Relaxed surfaces of Rb2Co3Ni6Sn5In6 (R3m)

Miller indices refer to the conventional cell with roughly a = 5.2 Å, c = 56.7 Å. A slab's termination, or an adsorbate's site, needn't be the most stable one. Unless it was free, the lattice is the bulk crystal's, which may come from another functional.

A (02-21) slab (15 Co, 30 In, 30 Ni, 10 Rb and 25 Sn atoms, net moment 23.3 μB), relaxed in r2SCAN+rVV10 with the first 39 atoms held:
110
Lattice="5.2314 0 0 -2.6157 37.8939 0 0 0 27.0469" pbc="T T F"
Sn 2.616 12.32 11.552
In 2.616 16.588 11.722
In 2.616 20.884 11.894
Sn 2.616 25.255 12.068
Sn 2.616 31.232 12.306
In 2.616 35.506 12.477
In 0 1.911 12.648
Sn 0 6.323 12.824
Rb 0 10.247 12.981
Ni 2.616 14.373 13.145
In 0 14.468 13.149
Ni -1.308 33.32 13.145
Ni 1.308 33.32 13.145
In 0 18.688 13.318
Ni 2.616 18.679 13.317
Ni -1.307 37.626 13.317
Ni 1.307 37.626 13.317
Co 1.3 4.088 13.486
Co 3.932 4.088 13.486
Sn 0 22.946 13.487
Co 2.616 23.034 13.5
Rb 0 27.224 13.658
Sn 0 31.176 13.816
In 0 35.445 13.986
In 2.616 1.847 14.157
Sn 2.616 6.218 14.332
Sn 2.616 12.195 14.57
In 2.616 16.469 14.74
In 2.616 20.767 14.912
Sn 2.616 25.179 15.088
Rb 2.616 29.103 15.244
Ni 1.308 14.282 15.409
Ni 3.924 14.282 15.409
Ni 0 33.229 15.409
In 2.616 33.324 15.413
Ni 1.307 18.589 15.581
Ni 3.924 18.589 15.581
Ni 0 37.536 15.58
In 2.616 37.544 15.581
Rb 2.616 10.524 7.752
Sn 2.616 6.325 8.043
Rb 2.616 26.497 8.003
In 0 35.759 7.973
In 2.616 2.042 8.249
In 2.616 14.519 8.638
Ni 0 14.426 8.777
In 2.616 18.816 8.833
Ni -1.19 33.592 8.766
Ni 1.19 33.592 8.766
Sn 2.616 22.997 8.945
Ni -1.283 37.793 8.914
Ni 1.283 37.793 8.914
Ni 0 18.798 8.978
Sn 2.616 31.563 8.973
Co 1.352 4.266 9.133
Co 3.879 4.266 9.133
Co 0 23.314 9.251
In 2.616 35.623 9.399
In 0 2.028 9.532
Sn 0 6.523 9.605
Sn 0 12.24 9.904
In 0 16.576 10.084
In 0 20.936 10.244
Rb 0 29.454 10.344
Sn 0 25.539 10.459
Ni 1.296 14.436 10.921
Ni 3.936 14.436 10.921
Ni 2.616 33.4 10.864
In 0 33.479 10.973
Ni 2.616 37.729 11.031
Ni -1.291 18.76 11.079
Ni 1.291 18.76 11.079
In 0 37.731 11.119
Co 0 4.181 11.207
Rb 2.616 8.434 11.203
Sn 2.616 4.104 11.335
Co -1.313 23.123 11.251
Co 1.313 23.123 11.251
Sn 0 3.924 15.644
Co -1.317 22.974 15.722
Co 1.317 22.974 15.722
Co 2.616 3.978 15.788
Sn 0 12.041 16.044
Rb 0 8.384 16.175
In 0 16.33 16.413
In 0 20.725 16.58
Sn 0 25.352 16.72
Sn 0 30.996 17.038
In 0 35.3 17.071
In 2.616 1.666 17.276
Sn 2.616 6.162 17.491
Ni 0 14.046 17.559
Ni -1.327 33.126 17.585
Ni 1.327 33.126 17.585
In 2.616 14.065 17.732
Ni 0 18.484 17.657
Co 0 23.037 17.724
In 2.616 18.486 17.818
Ni -1.346 37.404 17.756
Ni 1.346 37.404 17.756
Co 1.262 3.886 17.851
Co 3.97 3.886 17.851
Sn 2.616 22.912 18.034
In 2.616 35.231 18.421
In 0 1.623 18.571
Sn 2.616 31.203 18.648
Rb 2.616 27.209 18.808
Sn 0 12.084 19.004
Sn 0 5.87 19.07
Rb 2.616 9.058 19.896
